Relaxed structures from a DFT study of CF2 adsorbed on bare α-Al2O3(0001)

They can include metastable forms and reference structures, such as a clean host or a free molecule. Learned potentials proposed many of the starting structures, and made any amorphous part.

A slab (Al56CF2O84), relaxed in r2SCAN+rVV10 with the first 35 atoms held:
143
Lattice="12.5758 0 0 -6.2879 10.891 0 0 0 24" pbc="T T F"
Al 0.001 0 5
Al 8.085 1.556 5
Al 3.594 3.112 5
Al -0.897 4.668 5
Al 7.187 6.224 5
Al 2.696 7.78 5
Al -1.796 9.335 5
O 11.002 0.59 5.137
O 1.299 1.069 5.137
O 3.871 1.453 5.137
O 6.511 2.146 5.137
O 9.383 2.625 5.137
O -0.621 3.009 5.137
O 2.019 3.702 5.137
O 4.892 4.181 5.137
O 7.464 4.565 5.137
O -2.472 5.258 5.137
O 0.401 5.737 5.137
O 2.972 6.121 5.137
O 5.612 6.814 5.137
O -4.091 7.293 5.137
O -1.519 7.677 5.137
O 1.121 8.369 5.137
O 3.994 8.848 5.137
O 6.565 9.233 5.137
O -3.37 9.925 5.137
O -0.498 10.404 5.137
O 2.074 10.789 5.137
Al 5.391 1.038 6.002
Al 0.899 2.594 6.002
Al 8.984 4.149 6.002
Al 4.492 5.705 6.002
Al 0.001 7.261 6.002
Al -4.49 8.817 6.002
Al 3.594 10.373 6.002
Al 2.696 0.518 6.283
Al 10.779 2.074 6.284
Al 6.29 3.632 6.284
Al 1.799 5.188 6.283
Al -2.695 6.743 6.284
Al 5.39 8.297 6.285
Al 0.899 9.854 6.283
O 4.277 0.063 7.282
O 6.793 0.561 7.282
O 9.594 0.933 7.282
O -0.213 1.618 7.283
O 2.301 2.119 7.283
O 5.105 2.487 7.278
O 7.871 3.173 7.282
O 10.386 3.672 7.283
O 0.61 4.045 7.284
O 3.377 4.729 7.28
O 5.894 5.226 7.281
O 8.696 5.601 7.282
O -1.114 6.286 7.282
O 1.398 6.785 7.278
O 4.205 7.157 7.28
O 6.976 7.845 7.278
O -3.088 8.342 7.282
O -0.288 8.714 7.282
O 2.48 9.396 7.282
O 4.996 9.896 7.282
O -4.778 10.272 7.284
Al 8.086 1.556 8.178
Al 3.601 3.115 8.166
Al -0.9 4.67 8.177
Al 7.184 6.227 8.175
Al 2.695 7.775 8.174
Al -1.796 9.337 8.177
Al -6.288 10.89 8.178
Al 5.394 1.037 8.583
Al 0.9 2.594 8.577
Al 8.981 4.15 8.584
Al 4.496 5.707 8.607
Al -0.001 7.266 8.58
Al -4.49 8.816 8.584
Al 3.594 10.368 8.583
O 8.374 0.103 9.479
O 11.175 0.474 9.478
O 1.116 0.983 9.486
O 3.882 1.657 9.477
O 6.682 2.033 9.483
O 9.199 2.532 9.48
O -0.603 3.214 9.487
O 2.193 3.593 9.483
O 4.702 4.074 9.47
O 7.475 4.771 9.479
O -2.298 5.142 9.48
O 0.213 5.645 9.476
O 2.971 6.329 9.463
O 5.802 6.708 9.461
O 8.305 7.202 9.48
O -1.506 7.884 9.48
O 1.291 8.254 9.48
O 3.81 8.751 9.477
O 6.579 9.44 9.481
O -3.197 9.813 9.48
O -0.681 10.311 9.48
Al 1.794 5.2 10.448
Al 2.698 0.518 10.478
Al 10.777 2.071 10.478
Al 6.282 3.645 10.483
Al -2.696 6.743 10.477
Al 5.389 8.282 10.476
Al 0.904 9.849 10.476
Al 3.608 3.107 10.736
Al 8.082 1.558 10.759
Al -0.896 4.668 10.762
Al 7.177 6.222 10.754
Al 2.713 7.765 10.756
Al -1.793 9.336 10.759
Al 6.286 10.883 10.759
O 6.968 0.445 11.625
O 9.603 1.137 11.622
O -0.404 1.518 11.622
O 2.483 2.016 11.622
O 5.112 2.699 11.629
O 7.683 3.082 11.626
O -2.016 3.559 11.625
O 0.637 4.255 11.62
O 3.22 4.654 11.609
O 6.058 5.124 11.617
O 8.705 5.809 11.62
O -1.294 6.192 11.623
O 1.58 6.664 11.619
O 4.226 7.345 11.612
O 6.788 7.745 11.629
O -2.913 8.228 11.625
O -0.274 8.921 11.625
O 2.3 9.292 11.621
O 5.168 9.776 11.623
O -4.766 10.477 11.624
O -2.194 10.862 11.624
Al 0.896 2.587 11.704
Al 0.006 7.263 11.744
Al 5.395 1.039 11.755
Al 8.983 4.151 11.754
Al -4.489 8.816 11.753
Al 3.593 10.368 11.755
Al 4.532 5.732 12.058
C 3.536 4.957 13.64
F 3.705 3.754 14.098
F 2.405 5.395 14.094

A slab (Al56CF2O84), relaxed in r2SCAN+rVV10 with the first 35 atoms held:
143
Lattice="12.5758 0 0 -6.2879 10.891 0 0 0 24" pbc="T T F"
Al 0.001 0 5
Al 8.085 1.556 5
Al 3.594 3.112 5
Al -0.897 4.668 5
Al 7.187 6.224 5
Al 2.696 7.78 5
Al -1.796 9.335 5
O 11.002 0.59 5.137
O 1.299 1.069 5.137
O 3.871 1.453 5.137
O 6.511 2.146 5.137
O 9.383 2.625 5.137
O -0.621 3.009 5.137
O 2.019 3.702 5.137
O 4.892 4.181 5.137
O 7.464 4.565 5.137
O -2.472 5.258 5.137
O 0.401 5.737 5.137
O 2.972 6.121 5.137
O 5.612 6.814 5.137
O -4.091 7.293 5.137
O -1.519 7.677 5.137
O 1.121 8.369 5.137
O 3.994 8.848 5.137
O 6.565 9.233 5.137
O -3.37 9.925 5.137
O -0.498 10.404 5.137
O 2.074 10.789 5.137
Al 5.391 1.038 6.002
Al 0.899 2.594 6.002
Al 8.984 4.149 6.002
Al 4.492 5.705 6.002
Al 0.001 7.261 6.002
Al -4.49 8.817 6.002
Al 3.594 10.373 6.002
Al 2.695 0.52 6.283
Al 10.781 2.075 6.285
Al 6.29 3.632 6.284
Al 1.796 5.187 6.284
Al -2.694 6.742 6.282
Al 5.39 8.299 6.283
Al 0.9 9.854 6.283
O 4.277 0.064 7.285
O 6.792 0.562 7.281
O 9.594 0.935 7.28
O -0.213 1.618 7.281
O 2.302 2.117 7.281
O 5.1 2.488 7.285
O 7.867 3.174 7.282
O 10.381 3.675 7.276
O 0.616 4.047 7.283
O 3.377 4.733 7.28
O 5.893 5.228 7.28
O 8.694 5.602 7.28
O -1.113 6.286 7.28
O 1.403 6.786 7.28
O 4.205 7.158 7.281
O 6.972 7.84 7.279
O -3.088 8.338 7.278
O -0.286 8.714 7.28
O 2.481 9.399 7.28
O 4.996 9.896 7.279
O -4.776 10.267 7.277
Al 0.005 0 8.171
Al 8.086 1.556 8.175
Al 3.587 3.117 8.164
Al -0.898 4.664 8.171
Al 7.186 6.222 8.175
Al 2.696 7.781 8.176
Al -1.793 9.331 8.171
Al 5.389 1.038 8.581
Al 0.895 2.597 8.61
Al 8.984 4.152 8.582
Al 4.491 5.71 8.584
Al 0.004 7.259 8.583
Al -4.494 8.811 8.577
Al 3.599 10.376 8.582
O 8.376 0.107 9.474
O 11.183 0.483 9.471
O 1.13 0.972 9.472
O 3.865 1.661 9.492
O 6.68 2.032 9.479
O 9.198 2.535 9.477
O -0.627 3.229 9.456
O 2.206 3.578 9.489
O 4.711 4.086 9.468
O 7.474 4.773 9.476
O -2.303 5.149 9.477
O 0.219 5.643 9.475
O 2.982 6.329 9.477
O 5.787 6.704 9.476
O 8.301 7.199 9.475
O -1.505 7.885 9.476
O 1.296 8.258 9.477
O 3.812 8.758 9.476
O 6.579 9.442 9.47
O -3.191 9.804 9.462
O -0.68 10.314 9.478
Al 2.695 0.485 10.426
Al 10.794 2.084 10.468
Al 6.293 3.634 10.471
Al 1.789 5.176 10.483
Al -2.694 6.744 10.473
Al 5.395 8.309 10.471
Al 0.907 9.855 10.473
Al 3.603 3.139 10.733
Al -0.893 4.666 10.745
Al 0.008 0.027 10.751
Al 8.095 1.559 10.755
Al 7.186 6.228 10.755
Al 2.698 7.778 10.755
Al -1.789 9.334 10.754
O 6.975 0.448 11.62
O 9.614 1.144 11.617
O -0.391 1.547 11.604
O 5.106 2.696 11.609
O 7.687 3.083 11.619
O -2.013 3.565 11.627
O 0.615 4.249 11.614
O 3.198 4.644 11.613
O 6.064 5.118 11.619
O 8.705 5.811 11.621
O -1.297 6.195 11.614
O 1.577 6.672 11.623
O 4.22 7.371 11.622
O 6.789 7.754 11.621
O -2.917 8.235 11.618
O -0.273 8.922 11.622
O 2.304 9.306 11.618
O 5.181 9.796 11.616
O -4.756 10.482 11.594
O -2.2 10.875 11.598
Al 5.401 1.038 11.74
O 2.464 2.028 11.701
Al 8.986 4.153 11.757
Al 4.493 5.714 11.778
Al 0.002 7.261 11.763
Al -4.491 8.823 11.769
Al 3.602 10.377 11.76
Al 0.795 2.642 12.134
C 2.228 2.086 13.347
F 2.463 0.874 13.826
F 3.201 2.861 13.825

A slab (Al56CF2O84), relaxed in r2SCAN+rVV10 with the first 35 atoms held:
143
Lattice="12.5758 0 0 -6.2879 10.891 0 0 0 24" pbc="T T F"
Al 0.001 0 5
Al 8.085 1.556 5
Al 3.594 3.112 5
Al -0.897 4.668 5
Al 7.187 6.224 5
Al 2.696 7.78 5
Al -1.796 9.335 5
O 11.002 0.59 5.137
O 1.299 1.069 5.137
O 3.871 1.453 5.137
O 6.511 2.146 5.137
O 9.383 2.625 5.137
O -0.621 3.009 5.137
O 2.019 3.702 5.137
O 4.892 4.181 5.137
O 7.464 4.565 5.137
O -2.472 5.258 5.137
O 0.401 5.737 5.137
O 2.972 6.121 5.137
O 5.612 6.814 5.137
O -4.091 7.293 5.137
O -1.519 7.677 5.137
O 1.121 8.369 5.137
O 3.994 8.848 5.137
O 6.565 9.233 5.137
O -3.37 9.925 5.137
O -0.498 10.404 5.137
O 2.074 10.789 5.137
Al 5.391 1.038 6.002
Al 0.899 2.594 6.002
Al 8.984 4.149 6.002
Al 4.492 5.705 6.002
Al 0.001 7.261 6.002
Al -4.49 8.817 6.002
Al 3.594 10.373 6.002
Al 2.695 0.52 6.284
Al 10.781 2.074 6.284
Al 6.289 3.631 6.284
Al 1.797 5.185 6.283
Al -2.695 6.742 6.283
Al 5.391 8.299 6.284
Al 0.899 9.855 6.284
O 4.277 0.062 7.282
O 6.791 0.561 7.282
O 9.593 0.934 7.282
O -0.216 1.619 7.281
O 2.3 2.117 7.28
O 5.102 2.491 7.281
O 7.869 3.174 7.282
O 10.382 3.672 7.278
O 0.612 4.048 7.279
O 3.381 4.733 7.278
O 5.895 5.229 7.281
O 8.696 5.601 7.281
O -1.111 6.285 7.283
O 1.402 6.785 7.284
O 4.206 7.159 7.281
O 6.973 7.84 7.281
O -3.087 8.338 7.283
O -0.288 8.712 7.283
O 2.479 9.397 7.283
O 4.995 9.896 7.282
O -4.777 10.264 7.278
Al 0.005 0.002 8.175
Al 8.084 1.556 8.178
Al 3.591 3.115 8.174
Al -0.898 4.661 8.165
Al 7.189 6.224 8.177
Al 2.698 7.782 8.176
Al -1.796 9.338 8.177
Al 5.387 1.04 8.583
Al 0.899 2.59 8.607
Al 8.981 4.147 8.583
Al 4.497 5.705 8.579
Al 0.001 7.26 8.577
Al -4.491 8.817 8.583
Al 3.596 10.375 8.584
O 8.373 0.104 9.48
O 11.174 0.478 9.479
O 1.113 0.958 9.461
O 3.877 1.662 9.477
O 6.682 2.033 9.479
O 9.2 2.533 9.482
O -0.617 3.228 9.47
O 2.2 3.6 9.463
O 4.707 4.091 9.479
O 7.475 4.771 9.479
O -2.302 5.147 9.476
O 0.22 5.641 9.483
O 2.987 6.33 9.475
O 5.785 6.7 9.48
O 8.301 7.199 9.48
O -1.502 7.879 9.485
O 1.289 8.252 9.486
O 3.806 8.756 9.479
O 6.577 9.435 9.479
O -3.198 9.81 9.481
O -0.685 10.313 9.477
Al 1.812 5.184 10.446
Al 2.682 0.529 10.476
Al 10.796 2.074 10.482
Al 6.282 3.629 10.476
Al -2.696 6.741 10.478
Al 5.392 8.3 10.476
Al 0.897 9.86 10.477
Al -0.91 4.659 10.734
Al 0.004 0.011 10.754
Al 8.088 1.558 10.758
Al 3.572 3.105 10.756
Al 7.186 6.222 10.759
Al 2.695 7.779 10.761
Al -1.801 9.343 10.759
O 6.963 0.453 11.622
O 9.607 1.142 11.626
O -0.388 1.529 11.617
O 2.452 2.005 11.612
O 5.102 2.699 11.621
O 7.681 3.08 11.625
O -2.015 3.56 11.627
O 0.623 4.222 11.61
O 3.185 4.637 11.617
O 6.067 5.114 11.624
O 8.708 5.806 11.623
O -1.291 6.179 11.621
O 1.571 6.657 11.619
O 4.214 7.361 11.623
O 6.787 7.746 11.624
O -2.915 8.226 11.623
O -0.279 8.928 11.622
O 2.295 9.304 11.624
O 5.171 9.785 11.619
O -4.77 10.477 11.629
O -2.201 10.865 11.623
Al 4.491 5.701 11.746
Al -0.003 7.268 11.706
Al 5.386 1.042 11.755
Al 8.982 4.146 11.755
Al -4.492 8.817 11.752
Al 3.595 10.373 11.755
Al 0.903 2.544 12.062
C 0.725 3.815 13.623
F -0.404 4.273 14.075
F 1.667 4.582 14.073

A slab (Al56CF2O84), relaxed in r2SCAN+rVV10 with the first 35 atoms held:
143
Lattice="12.5758 0 0 -6.2879 10.891 0 0 0 24" pbc="T T F"
Al 0.001 0 5
Al 8.085 1.556 5
Al 3.594 3.112 5
Al -0.897 4.668 5
Al 7.187 6.224 5
Al 2.696 7.78 5
Al -1.796 9.335 5
O 11.002 0.59 5.137
O 1.299 1.069 5.137
O 3.871 1.453 5.137
O 6.511 2.146 5.137
O 9.383 2.625 5.137
O -0.621 3.009 5.137
O 2.019 3.702 5.137
O 4.892 4.181 5.137
O 7.464 4.565 5.137
O -2.472 5.258 5.137
O 0.401 5.737 5.137
O 2.972 6.121 5.137
O 5.612 6.814 5.137
O -4.091 7.293 5.137
O -1.519 7.677 5.137
O 1.121 8.369 5.137
O 3.994 8.848 5.137
O 6.565 9.233 5.137
O -3.37 9.925 5.137
O -0.498 10.404 5.137
O 2.074 10.789 5.137
Al 5.391 1.038 6.002
Al 0.899 2.594 6.002
Al 8.984 4.149 6.002
Al 4.492 5.705 6.002
Al 0.001 7.261 6.002
Al -4.49 8.817 6.002
Al 3.594 10.373 6.002
Al 2.695 0.52 6.277
Al 10.78 2.076 6.289
Al 6.292 3.631 6.284
Al 1.795 5.189 6.285
Al -2.693 6.737 6.278
Al 5.387 8.3 6.281
Al 0.902 9.857 6.286
O 4.274 0.065 7.285
O 6.795 0.564 7.283
O 9.592 0.936 7.295
O -0.213 1.619 7.283
O 2.301 2.122 7.279
O 5.099 2.486 7.285
O 7.872 3.179 7.279
O 10.384 3.676 7.275
O 0.622 4.048 7.292
O 3.369 4.738 7.281
O 5.889 5.232 7.277
O 8.696 5.601 7.278
O -1.106 6.282 7.282
O 1.408 6.789 7.287
O 4.201 7.164 7.286
O 6.968 7.834 7.278
O -3.087 8.324 7.258
O -0.278 8.705 7.27
O 2.48 9.406 7.29
O 4.994 9.897 7.283
O -4.781 10.264 7.271
Al 3.59 3.123 8.146
Al -1.78 9.314 8.141
Al 8.084 1.572 8.195
Al -0.9 4.666 8.178
Al 7.186 6.208 8.176
Al 2.694 7.792 8.188
Al 6.285 10.89 8.168
Al 5.407 1.034 8.606
Al 0.89 2.612 8.621
Al 8.992 4.15 8.587
Al 4.487 5.73 8.584
Al 0.02 7.252 8.593
Al -4.511 8.776 8.55
Al 3.586 10.394 8.598
O 4.71 4.101 9.439
O -3.188 9.745 9.387
O -0.68 10.284 9.445
O 8.358 0.119 9.514
O 11.192 0.496 9.484
O 1.15 0.978 9.453
O 3.826 1.677 9.482
O 6.697 2.049 9.457
O 9.201 2.544 9.493
O -0.629 3.235 9.454
O 2.209 3.56 9.537
O 7.474 4.781 9.469
O -2.296 5.148 9.481
O 0.234 5.639 9.488
O 2.986 6.337 9.495
O 5.786 6.719 9.48
O 8.302 7.191 9.468
O -1.495 7.87 9.471
O 1.296 8.268 9.496
O 3.812 8.779 9.49
O 6.597 9.455 9.477
Al 2.72 0.387 10.217
Al 10.797 2.096 10.486
Al 6.307 3.643 10.453
Al 1.79 5.177 10.519
Al -2.684 6.735 10.471
Al 5.4 8.334 10.477
Al 0.873 9.894 10.516
Al 3.637 3.188 10.7
Al -1.763 9.316 10.72
Al 0.028 0.076 10.767
Al 8.039 1.56 10.802
Al -0.861 4.655 10.758
Al 7.195 6.246 10.758
Al 2.687 7.806 10.769
O -2.224 10.887 11.446
O 5.125 2.724 11.524
O 9.598 1.157 11.635
O -0.327 1.593 11.6
O 7.687 3.11 11.631
O -1.993 3.57 11.646
O 0.65 4.214 11.618
O 3.221 4.656 11.626
O 6.067 5.141 11.61
O 8.714 5.817 11.618
O -1.286 6.19 11.619
O 1.584 6.683 11.646
O 4.22 7.408 11.633
O 6.805 7.785 11.617
O -2.916 8.251 11.593
O -0.283 8.923 11.644
O 2.292 9.343 11.639
O 5.202 9.831 11.625
O -4.697 10.547 11.56
O 6.833 0.507 11.662
Al -4.481 8.867 11.741
Al 9.003 4.159 11.771
Al 4.503 5.749 11.771
Al 0.005 7.262 11.793
Al 3.613 10.393 11.78
Al 5.242 1.103 12.057
O 2.563 2.163 12.276
Al 0.641 2.721 12.477
C 3.362 1.566 13.088
F 2.722 1.063 14.116
F 0.51 2.776 14.123
